Relaxed surfaces of Co4Al13 (C2/m)

Miller indices refer to the conventional cell with roughly a = 15.1 Å, b = 8.2 Å, c = 12.4 Å, beta = 107.8°. A slab's termination, or an adsorbate's site, needn't be the most stable one. Unless it was free, the lattice is the bulk crystal's, which may come from another functional.

A (010) slab (78 Al and 24 Co atoms), relaxed in RPBE:
102
Lattice="12.4899 0 0 4.6506 14.5211 0 0 0 22.7302" pbc="T T F"
Co 10.53 2.727 7.28
Co 6.611 11.794 7.28
Al 12.793 2.002 7.534
Al 8.57 7.261 7.468
Al 4.348 12.52 7.534
Al 10.461 0.34 7.555
Al 9.097 4.626 7.638
Al 8.043 9.896 7.638
Al 6.679 14.181 7.555
Al 8.263 2.009 7.687
Al 8.877 12.512 7.687
Al 11.845 4.66 7.788
Al 5.295 9.861 7.788
Al 4.3 0.271 9.127
Al 12.84 14.25 9.127
Co 2.074 1.491 9.24
Al 4.3 2.842 9.154
Al 5.487 6.08 9.189
Al 11.653 8.441 9.189
Al 12.84 11.679 9.154
Co 15.066 13.031 9.24
Co 6.494 1.498 9.344
Al 6.968 3.798 9.283
Al 1.578 3.853 9.263
Al 2.949 6.182 9.296
Al 14.191 8.339 9.296
Al 10.173 10.723 9.283
Al 15.562 10.669 9.263
Co 10.646 13.023 9.344
Al 0 0 9.356
Co 12.965 6.081 9.437
Co 4.175 8.44 9.437
Al 10.59 2.543 9.508
Co 7.912 5.968 9.461
Al 10.39 6.276 9.49
Al 6.751 8.245 9.49
Co 9.229 8.553 9.461
Al 6.55 11.979 9.508
Co 4.248 4.653 10.873
Co 12.892 9.868 10.873
Al 8.238 1.89 11.077
Al 12.87 1.988 11.098
Al 4.271 12.533 11.098
Al 8.903 12.631 11.077
Al 6.245 0 11.249
Al 10.382 0.119 11.164
Al 9.107 4.574 11.203
Al 11.886 4.692 11.211
Al 5.254 9.83 11.211
Al 8.033 9.947 11.203
Al 6.759 14.402 11.164
Al 2.929 2.569 11.519
Al 5.708 2.687 11.527
Al 8.57 7.261 11.481
Al 11.432 11.834 11.527
Al 14.212 11.952 11.519
Al 1.946 5.273 11.632
Al 4.433 7.141 11.567
Al 12.707 7.38 11.567
Al 15.195 9.249 11.632
Al 6.577 5.371 11.653
Al 10.563 9.15 11.653
Co 10.567 2.607 11.858
Co 6.574 11.914 11.858
Al 4.425 0.985 13.24
Al 4.225 4.718 13.222
Al 12.915 9.803 13.222
Al 12.715 13.536 13.24
Co 1.85 1.18 13.294
Co 6.903 1.293 13.269
Co 10.237 13.228 13.269
Co 15.291 13.341 13.294
Al 11.866 1.078 13.434
Al 7.848 3.462 13.447
Co 8.321 5.763 13.386
Al 2.325 7.261 13.374
Co 8.82 8.758 13.386
Al 9.293 11.059 13.447
Al 5.274 13.443 13.434
Al 9.328 1.181 13.541
Al 13.237 3.408 13.467
Co 12.741 5.77 13.49
Co 4.399 8.751 13.49
Al 3.903 11.113 13.467
Al 7.812 13.34 13.541
Al 10.515 4.418 13.576
Al 10.515 6.99 13.603
Al 6.626 7.532 13.603
Al 6.626 10.103 13.576
Al 2.97 2.6 14.942
Al 14.17 11.921 14.942
Al 6.552 5.252 15.043
Al 10.588 9.269 15.043
Al 5.718 2.635 15.092
Al 11.423 11.886 15.092
Al 2.023 5.259 15.196
Al 4.354 6.92 15.175
Al 12.787 7.601 15.175
Al 15.118 9.262 15.196
Al 6.245 0 15.262
Co 4.285 4.533 15.45
Co 12.855 9.988 15.45

A (010) slab with N added as an adsorbate (78 Al, 24 Co and 1 N atoms), relaxed in RPBE with the first 64 atoms held:
103
Lattice="12.4899 0 0 4.6506 14.5211 0 0 0 22.7302" pbc="T T F"
Co 10.53 2.727 6.03
Co 6.611 11.794 6.03
Al 8.57 7.261 6.218
Al 10.461 0.34 6.305
Al 12.793 2.002 6.284
Al 4.348 12.52 6.284
Al 6.679 14.181 6.305
Al 8.263 2.009 6.437
Al 9.097 4.626 6.388
Al 8.043 9.896 6.388
Al 8.877 12.512 6.437
Al 11.845 4.66 6.538
Al 5.295 9.861 6.538
Al 4.3 0.271 7.877
Al 4.3 2.842 7.904
Al 5.487 6.08 7.939
Al 11.653 8.441 7.939
Al 12.84 11.679 7.904
Al 12.84 14.25 7.877
Co 2.074 1.491 7.99
Al 6.968 3.798 8.033
Al 1.578 3.853 8.013
Al 2.949 6.182 8.046
Al 14.191 8.339 8.046
Al 10.173 10.723 8.033
Al 15.562 10.669 8.013
Co 15.066 13.031 7.99
Al 0 0 8.106
Co 6.494 1.498 8.094
Co 10.646 13.023 8.094
Co 7.912 5.968 8.211
Co 12.965 6.081 8.187
Al 10.39 6.276 8.24
Al 6.751 8.245 8.24
Co 4.175 8.44 8.187
Co 9.229 8.553 8.211
Al 10.59 2.543 8.258
Al 6.55 11.979 8.258
Co 4.248 4.653 9.623
Co 12.892 9.868 9.623
Al 8.238 1.89 9.827
Al 12.87 1.988 9.848
Al 4.271 12.533 9.848
Al 8.903 12.631 9.827
Al 10.382 0.119 9.914
Al 6.759 14.402 9.914
Al 6.245 0 9.999
Al 9.107 4.574 9.953
Al 11.886 4.692 9.961
Al 5.254 9.83 9.961
Al 8.033 9.947 9.953
Al 8.57 7.261 10.231
Al 2.929 2.569 10.269
Al 5.708 2.687 10.277
Al 4.433 7.141 10.317
Al 12.707 7.38 10.317
Al 11.432 11.834 10.277
Al 14.212 11.952 10.269
Al 1.946 5.273 10.382
Al 6.577 5.371 10.403
Al 10.563 9.15 10.403
Al 15.195 9.249 10.382
Co 10.567 2.607 10.608
Co 6.574 11.914 10.608
Al 4.417 0.976 11.973
Co 1.853 1.18 12.02
Co 6.901 1.294 12.018
Al 4.215 4.708 11.968
Al 12.917 9.816 11.979
Co 10.246 13.23 12.021
Co 15.28 13.334 12.047
Al 12.716 13.541 11.999
Co 8.313 5.772 12.138
Al 14.809 7.261 12.124
Co 8.817 8.766 12.137
Al 11.891 1.029 12.163
Al 13.226 3.395 12.214
Al 7.851 3.463 12.198
Co 12.74 5.766 12.245
Co 4.378 8.75 12.238
Al 9.396 11.033 12.154
Al 3.793 11.081 12.191
Al 9.341 1.18 12.289
Al 10.511 4.421 12.327
Al 6.621 7.577 12.332
Al 5.268 13.37 12.338
Al 10.513 6.994 12.354
Al 7.855 13.334 12.429
Al 6.607 10.176 12.469
N 6.546 12.036 12.792
Al 2.957 2.582 13.687
Al 14.167 11.932 13.731
Al 5.72 2.632 13.841
Al 6.541 5.264 13.774
Al 10.573 9.264 13.821
Al 2.015 5.248 13.945
Al 4.35 6.923 13.916
Al 12.781 7.603 13.925
Al 11.42 11.893 13.865
Al 6.225 0.004 14.018
Al 15.111 9.257 13.966
Co 4.28 4.53 14.19
Co 12.847 9.988 14.211

A (001) slab (39 Al and 12 Co atoms), relaxed in RPBE with the first 36 atoms held:
51
Lattice="8.2586 0 0 -4.1293 7.6238 0 0 0 25.4848" pbc="T T F"
Al 4.129 5.444 5.878
Al 0 5.923 5.859
Al 2.174 0.404 6.399
Al 6.084 0.404 6.399
Al 2.173 3.384 6.414
Al 6.086 3.384 6.414
Al 0 1.904 7.346
Co 0 4.269 7.689
Co 4.129 7.148 7.66
Al 4.129 1.896 7.824
Al -2.065 5.711 7.873
Al 2.065 5.711 7.873
Co 4.129 4.246 8.097
Co 0 7.152 8.057
Al 1.757 0.488 9.142
Al 6.502 0.488 9.142
Al 1.827 3.336 9.173
Al 6.432 3.336 9.173
Al 0 5.391 9.892
Al 4.129 5.98 9.852
Al 4.129 0.363 10.322
Al 4.129 3.41 10.607
Co 2.29 1.857 11.142
Co 5.968 1.857 11.142
Al 0 1.81 11.209
Al -2.222 7.087 11.727
Al 2.222 7.087 11.727
Al -1.826 4.272 11.767
Al 1.826 4.272 11.767
Co 4.129 5.588 12.298
Co 0 5.918 12.403
Al 4.129 0.871 12.797
Al 1.807 2.006 13.511
Al 6.452 2.006 13.511
Al 4.129 3.564 13.553
Al 0 0 13.773
Al -2.295 5.63 14.011
Al 2.295 5.63 14.011
Al 0 4.102 14.074
Al 0 6.837 14.78
Co 4.129 1.742 15.041
Co 0 1.983 15.222
Al 1.953 0.504 15.938
Al 6.306 0.504 15.938
Al 2.42 3.315 15.914
Al 5.839 3.315 15.914
Co -1.73 5.689 16.28
Co 1.73 5.689 16.28
Al 4.129 5.809 16.508
Al 0 3.99 16.8
Al 0 6.902 17.424

A (001) slab with N added as an adsorbate (39 Al, 12 Co and 1 N atoms), relaxed in RPBE with the first 33 atoms held:
52
Lattice="8.2586 0 0 -4.1293 7.6238 0 0 0 25.4848" pbc="T T F"
Al 0 6.925 5.572
Al 0 4.012 6.23
Al 4.129 5.824 6.444
Co -1.742 5.704 6.691
Co 1.742 5.704 6.691
Al 1.951 0.511 7.049
Al 6.307 0.511 7.049
Al 2.431 3.322 7.063
Al 5.828 3.322 7.063
Co 0 1.988 7.775
Co 4.129 1.738 7.942
Al 0 6.811 8.214
Al -2.322 5.618 8.949
Al 2.322 5.618 8.949
Al 0 4.06 8.991
Al 0 0 9.212
Al 4.129 3.564 9.432
Al 1.807 2.006 9.474
Al 6.452 2.006 9.474
Al 4.129 0.871 10.188
Co 0 5.918 10.582
Co 4.129 5.588 10.687
Al -1.826 4.272 11.217
Al 1.826 4.272 11.217
Al -2.222 7.087 11.257
Al 2.222 7.087 11.257
Al 0 1.81 11.776
Co 2.29 1.857 11.843
Co 5.968 1.857 11.843
Al 4.129 3.41 12.378
Al 4.129 0.363 12.663
Al 0 5.391 13.093
Al 4.129 5.98 13.133
Al 1.74 0.548 13.846
Al 1.849 3.249 13.822
Al 6.476 0.48 13.888
Al 6.393 3.304 13.869
Co 4.16 4.237 14.955
Al 2.078 5.642 15.022
Al -2.047 5.754 15.029
Co 0.039 7.141 14.986
Co 0.009 4.24 15.269
Co 4.142 7.149 15.307
Al 4.508 1.883 15.594
Al -0.341 1.89 15.827
Al 2.148 0.478 16.476
Al 2.137 3.291 16.467
Al 6.175 0.002 16.843
Al 6.18 3.767 16.847
N 6.14 1.885 16.875
Al 4.11 5.533 17.101
Al 0.012 5.799 17.11

A (001) slab with N added as an adsorbate (39 Al, 12 Co and 1 N atoms), relaxed in RPBE with the first 33 atoms held:
52
Lattice="8.2586 0 0 -4.1293 7.6238 0 0 0 25.4848" pbc="T T F"
Al 0 6.925 5.572
Al 0 4.012 6.23
Al 4.129 5.824 6.444
Co -1.742 5.704 6.691
Co 1.742 5.704 6.691
Al 1.951 0.511 7.049
Al 6.307 0.511 7.049
Al 2.431 3.322 7.063
Al 5.828 3.322 7.063
Co 0 1.988 7.775
Co 4.129 1.738 7.942
Al 0 6.811 8.214
Al -2.322 5.618 8.949
Al 2.322 5.618 8.949
Al 0 4.06 8.991
Al 0 0 9.212
Al 4.129 3.564 9.432
Al 1.807 2.006 9.474
Al 6.452 2.006 9.474
Al 4.129 0.871 10.188
Co 0 5.918 10.582
Co 4.129 5.588 10.687
Al -1.826 4.272 11.217
Al 1.826 4.272 11.217
Al -2.222 7.087 11.257
Al 2.222 7.087 11.257
Al 0 1.81 11.776
Co 2.29 1.857 11.843
Co 5.968 1.857 11.843
Al 4.129 3.41 12.378
Al 4.129 0.363 12.663
Al 0 5.391 13.093
Al 4.129 5.98 13.133
Al 6.538 0.56 13.819
Al 6.381 3.318 13.827
Al 1.765 0.491 13.871
Al 1.827 3.248 13.861
Al 2.065 5.712 14.829
Co 4.14 4.255 14.973
Co 0.002 7.136 15.119
Al 4.078 1.905 15.175
Co -0.069 4.25 15.234
Al -2.077 5.715 15.267
Co 4.123 7.167 15.351
Al -0.003 1.927 15.636
Al 6.099 0.481 16.449
Al 2.14 0.521 16.548
Al 6.049 3.295 16.492
Al 2.108 3.363 16.618
Al 3.678 5.557 17.033
Al 0.56 5.621 17.063
N 2.121 4.874 17.784

A (001) slab (39 Al and 12 Co atoms), relaxed in RPBE with the first 33 atoms held:
51
Lattice="8.2586 0 0 -4.1293 7.6238 0 0 0 25.4848" pbc="T T F"
Al 0 6.925 5.572
Al 0 4.012 6.23
Al 4.129 5.824 6.444
Co -1.742 5.704 6.691
Co 1.742 5.704 6.691
Al 1.951 0.511 7.049
Al 6.307 0.511 7.049
Al 2.431 3.322 7.063
Al 5.828 3.322 7.063
Co 0 1.988 7.775
Co 4.129 1.738 7.942
Al 0 6.811 8.214
Al -2.322 5.618 8.949
Al 2.322 5.618 8.949
Al 0 4.06 8.991
Al 0 0 9.212
Al 4.129 3.564 9.432
Al 1.807 2.006 9.474
Al 6.452 2.006 9.474
Al 4.129 0.871 10.188
Co 0 5.918 10.582
Co 4.129 5.588 10.687
Al -1.826 4.272 11.217
Al 1.826 4.272 11.217
Al -2.222 7.087 11.257
Al 2.222 7.087 11.257
Al 0 1.81 11.776
Co 2.29 1.857 11.843
Co 5.968 1.857 11.843
Al 4.129 3.41 12.378
Al 4.129 0.363 12.663
Al 0 5.391 13.093
Al 4.129 5.98 13.133
Al 1.78 0.513 13.89
Al 6.479 0.513 13.89
Al 1.861 3.278 13.865
Al 6.398 3.278 13.865
Co 4.13 4.237 14.892
Co 0 7.144 14.932
Al -2.065 5.698 15.103
Al 2.065 5.698 15.101
Al 4.129 1.886 15.224
Co 0 4.26 15.298
Co 4.129 7.139 15.332
Al 0 1.895 15.666
Al 2.167 0.379 16.621
Al 6.091 0.378 16.622
Al 2.164 3.391 16.613
Al 6.094 3.39 16.614
Al 4.13 5.437 17.111
Al 0.002 5.908 17.127

A (11-1) slab with N added as an adsorbate (78 Al, 24 Co and 1 N atoms), relaxed in RPBE with the first 76 atoms held:
103
Lattice="8.6703 0 0 1.3874 13.0829 0 0 0 27.166" pbc="T T F"
Al 4.985 1.968 5.961
Al 2.931 11.317 5.983
Al 1.157 3.702 6.094
Al 0.519 1.007 6.494
Co 8.188 5.38 6.509
Al 7.178 3.219 6.655
Al 3.157 8.687 6.821
Al 7.089 9.875 6.815
Al 9.086 11.774 6.784
Co 2.764 2.061 6.925
Al 6.339 12.523 6.946
Al 1.645 6.376 7.012
Al 3.638 4.272 7.17
Co 4.83 10.601 7.258
Al 5.945 5.762 7.372
Co 6.874 0.899 7.544
Co 9.473 9.438 7.457
Al 7.954 7.508 7.818
Al 3.964 12.96 8.098
Co 3.737 6.422 8.319
Al 5.269 8.433 8.34
Al 4.636 2.014 8.596
Al 8.28 4.939 8.741
Al 2.714 10.618 8.665
Al 1.582 2.623 8.793
Al 1.392 13.044 9.035
Al 1.869 8.087 9.229
Al 8.509 10.302 9.35
Al 7.279 2.402 9.506
Al 5.403 11.124 9.507
Al 7.414 13.04 9.628
Al 4.758 4.628 9.777
Co 6.257 6.69 9.795
Al 2.053 5.492 9.922
Co 0.534 3.596 10.595
Co 3.157 12.141 10.565
Al 8.401 7.12 10.681
Al 4.021 7.28 10.694
Al 3.549 0.604 10.811
Co 5.172 2.433 11.024
Al 6.249 8.912 10.999
Al 7.041 4.728 11.056
Co 7.336 11.157 11.158
Al 0.865 1.291 11.275
Al 2.83 9.828 11.371
Al 2.876 3.35 11.52
Al 9.621 12.023 11.662
Co 1.779 7.574 11.77
Al 8.782 9.41 12.181
Al 5.075 11.015 12.2
Al 5.954 0.441 12.298
Al 7.454 2.582 12.368
Al 1.05 5.091 12.467
Al 6.012 6.696 12.485
Co 4.345 8.532 12.896
Al 5.174 4.083 13.004
Al 3.249 12.756 13.146
Al 3.295 6.278 13.295
Al 3.872 1.733 13.392
Co 7.458 4.95 13.508
Co 8.235 0.591 13.642
Al 7.754 11.379 13.61
Al 8.546 7.194 13.667
Al 1.189 2.42 13.855
Al 2.103 8.827 13.972
Al 6.394 8.986 13.985
Co 2.968 3.966 14.101
Co 5.591 12.51 14.071
Al 4.072 10.614 14.744
Co 8.538 9.417 14.871
Al 1.367 11.478 14.89
Al 7.381 3.067 15.038
Al 6.128 0.622 15.16
Al 0.722 4.983 15.159
Al 6.286 5.805 15.316
Al 4.255 8.019 15.437
Al 4.75 3.052 15.678
Al 3.163 0.394 15.884
Al 6.507 11.168 15.924
Al 3.42 5.474 16.039
Al 8.771 1.004 16.061
Al 0.87 7.676 16.335
Co 2.385 9.682 16.341
Al 2.12 3.099 16.498
Al 6.859 8.606 16.819
Co 6.556 2.106 17.099
Co 5.341 6.715 17.185
Al 8.853 10.353 17.296
Co 1.271 5.498 17.411
Al 2.497 11.825 17.488
Co 1.965 0.955 17.729
Al 8.423 3.591 17.725
Al 4.484 9.703 17.654
Al 7.673 6.233 17.857
Al 2.997 7.379 17.866
Al 7.593 12.894 18.01
Al 5.619 4.363 18.056
Co 6.607 10.72 18.153
Al 4.22 2.01 18.324
Al 4.956 12.394 18.579
Al 8.41 1.059 18.686
Al 2.867 4.713 18.855
N 4.304 3.665 19.208

A (11-1) slab with N added as an adsorbate (78 Al, 24 Co and 1 N atoms), relaxed in RPBE with the first 76 atoms held:
103
Lattice="8.6703 0 0 1.3874 13.0829 0 0 0 27.166" pbc="T T F"
Al 4.985 1.968 5.961
Al 2.931 11.317 5.983
Al 1.157 3.702 6.094
Al 0.519 1.007 6.494
Co 8.188 5.38 6.509
Al 7.178 3.219 6.655
Al 3.157 8.687 6.821
Al 7.089 9.875 6.815
Al 9.086 11.774 6.784
Co 2.764 2.061 6.925
Al 6.339 12.523 6.946
Al 1.645 6.376 7.012
Al 3.638 4.272 7.17
Co 4.83 10.601 7.258
Al 5.945 5.762 7.372
Co 6.874 0.899 7.544
Co 9.473 9.438 7.457
Al 7.954 7.508 7.818
Al 3.964 12.96 8.098
Co 3.737 6.422 8.319
Al 5.269 8.433 8.34
Al 4.636 2.014 8.596
Al 8.28 4.939 8.741
Al 2.714 10.618 8.665
Al 1.582 2.623 8.793
Al 1.392 13.044 9.035
Al 1.869 8.087 9.229
Al 8.509 10.302 9.35
Al 7.279 2.402 9.506
Al 5.403 11.124 9.507
Al 7.414 13.04 9.628
Al 4.758 4.628 9.777
Co 6.257 6.69 9.795
Al 2.053 5.492 9.922
Co 0.534 3.596 10.595
Co 3.157 12.141 10.565
Al 8.401 7.12 10.681
Al 4.021 7.28 10.694
Al 3.549 0.604 10.811
Co 5.172 2.433 11.024
Al 6.249 8.912 10.999
Al 7.041 4.728 11.056
Co 7.336 11.157 11.158
Al 0.865 1.291 11.275
Al 2.83 9.828 11.371
Al 2.876 3.35 11.52
Al 9.621 12.023 11.662
Co 1.779 7.574 11.77
Al 8.782 9.41 12.181
Al 5.075 11.015 12.2
Al 5.954 0.441 12.298
Al 7.454 2.582 12.368
Al 1.05 5.091 12.467
Al 6.012 6.696 12.485
Co 4.345 8.532 12.896
Al 5.174 4.083 13.004
Al 3.249 12.756 13.146
Al 3.295 6.278 13.295
Al 3.872 1.733 13.392
Co 7.458 4.95 13.508
Co 8.235 0.591 13.642
Al 7.754 11.379 13.61
Al 8.546 7.194 13.667
Al 1.189 2.42 13.855
Al 2.103 8.827 13.972
Al 6.394 8.986 13.985
Co 2.968 3.966 14.101
Co 5.591 12.51 14.071
Al 4.072 10.614 14.744
Co 8.538 9.417 14.871
Al 1.367 11.478 14.89
Al 7.381 3.067 15.038
Al 6.128 0.622 15.16
Al 0.722 4.983 15.159
Al 6.286 5.805 15.316
Al 4.255 8.019 15.437
Al 4.745 3.064 15.635
Al 3.169 0.377 15.878
Al 6.519 11.141 15.925
Al 0.174 1.065 16.013
Al 3.413 5.492 15.998
Co 2.332 9.705 16.325
Al 0.838 7.693 16.354
Al 2.177 3.163 16.549
Al 6.825 8.602 16.889
Co 6.557 2.085 17.139
Co 5.319 6.648 17.212
Co 1.298 5.496 17.407
Al 8.849 10.418 17.477
Al 4.38 9.751 17.64
Al 2.412 11.847 17.571
Co 2.001 1.002 17.711
Al 8.482 3.529 17.736
Al 7.71 6.21 17.84
Al 5.726 4.312 17.885
Al 2.958 7.41 17.852
Al 7.57 12.843 17.926
Al 4.236 2.016 18.188
Co 6.472 10.683 18.161
N 9.323 12.099 18.417
Al 8.446 0.883 18.611
Al 4.914 12.419 18.602
Al 3.213 4.785 18.673

A (11-1) slab (78 Al and 24 Co atoms), relaxed in RPBE with the first 76 atoms held:
102
Lattice="8.6703 0 0 1.3874 13.0829 0 0 0 27.166" pbc="T T F"
Al 4.985 1.968 5.961
Al 2.931 11.317 5.983
Al 1.157 3.702 6.094
Al 0.519 1.007 6.494
Co 8.188 5.38 6.509
Al 7.178 3.219 6.655
Al 3.157 8.687 6.821
Al 7.089 9.875 6.815
Al 9.086 11.774 6.784
Co 2.764 2.061 6.925
Al 6.339 12.523 6.946
Al 1.645 6.376 7.012
Al 3.638 4.272 7.17
Co 4.83 10.601 7.258
Al 5.945 5.762 7.372
Co 6.874 0.899 7.544
Co 9.473 9.438 7.457
Al 7.954 7.508 7.818
Al 3.964 12.96 8.098
Co 3.737 6.422 8.319
Al 5.269 8.433 8.34
Al 4.636 2.014 8.596
Al 8.28 4.939 8.741
Al 2.714 10.618 8.665
Al 1.582 2.623 8.793
Al 1.392 13.044 9.035
Al 1.869 8.087 9.229
Al 8.509 10.302 9.35
Al 7.279 2.402 9.506
Al 5.403 11.124 9.507
Al 7.414 13.04 9.628
Al 4.758 4.628 9.777
Co 6.257 6.69 9.795
Al 2.053 5.492 9.922
Co 0.534 3.596 10.595
Co 3.157 12.141 10.565
Al 8.401 7.12 10.681
Al 4.021 7.28 10.694
Al 3.549 0.604 10.811
Co 5.172 2.433 11.024
Al 6.249 8.912 10.999
Al 7.041 4.728 11.056
Co 7.336 11.157 11.158
Al 0.865 1.291 11.275
Al 2.83 9.828 11.371
Al 2.876 3.35 11.52
Al 9.621 12.023 11.662
Co 1.779 7.574 11.77
Al 8.782 9.41 12.181
Al 5.075 11.015 12.2
Al 5.954 0.441 12.298
Al 7.454 2.582 12.368
Al 1.05 5.091 12.467
Al 6.012 6.696 12.485
Co 4.345 8.532 12.896
Al 5.174 4.083 13.004
Al 3.249 12.756 13.146
Al 3.295 6.278 13.295
Al 3.872 1.733 13.392
Co 7.458 4.95 13.508
Co 8.235 0.591 13.642
Al 7.754 11.379 13.61
Al 8.546 7.194 13.667
Al 1.189 2.42 13.855
Al 2.103 8.827 13.972
Al 6.394 8.986 13.985
Co 2.968 3.966 14.101
Co 5.591 12.51 14.071
Al 4.072 10.614 14.744
Co 8.538 9.417 14.871
Al 1.367 11.478 14.89
Al 7.381 3.067 15.038
Al 6.128 0.622 15.16
Al 0.722 4.983 15.159
Al 6.286 5.805 15.316
Al 4.255 8.019 15.437
Al 4.732 3.064 15.633
Al 3.153 0.406 15.871
Al 6.511 11.171 15.926
Al 3.415 5.486 16.009
Al 8.769 1.011 16.072
Al 0.86 7.674 16.325
Co 2.389 9.684 16.346
Al 2.155 3.144 16.567
Al 6.843 8.601 16.842
Co 6.535 2.126 17.125
Co 5.327 6.677 17.206
Al 8.852 10.348 17.288
Co 1.294 5.509 17.408
Al 2.491 11.835 17.494
Co 1.974 0.962 17.742
Al 8.452 3.589 17.727
Al 4.482 9.724 17.656
Al 7.705 6.235 17.848
Al 5.698 4.338 17.884
Al 2.97 7.413 17.853
Al 7.621 12.885 18.007
Al 4.22 2.014 18.173
Co 6.61 10.725 18.157
Al 4.97 12.403 18.569
Al 8.426 1.058 18.705
Al 3.178 4.77 18.694
